Relaxed structures from a DFT study of Mo5Si3 (I4/mcm)

They can include metastable forms and reference structures, such as a clean host or a free molecule. Learned potentials proposed many of the starting structures, and made any amorphous part.

A crystal (Mo5Si3), relaxed in rev-vdW-DF2:
{"group": "I4/mcm", "cell": {"a": 9.661, "c": 4.905}, "sites": [["Mo", "4b", 0, 0.5, 0.25], ["Mo", "16k", 0.0767, 0.2245, 0.5], ["Si", "4a", 0, 0, 0.25], ["Si", "8h", 0.1674, 0.3326, 0]]}
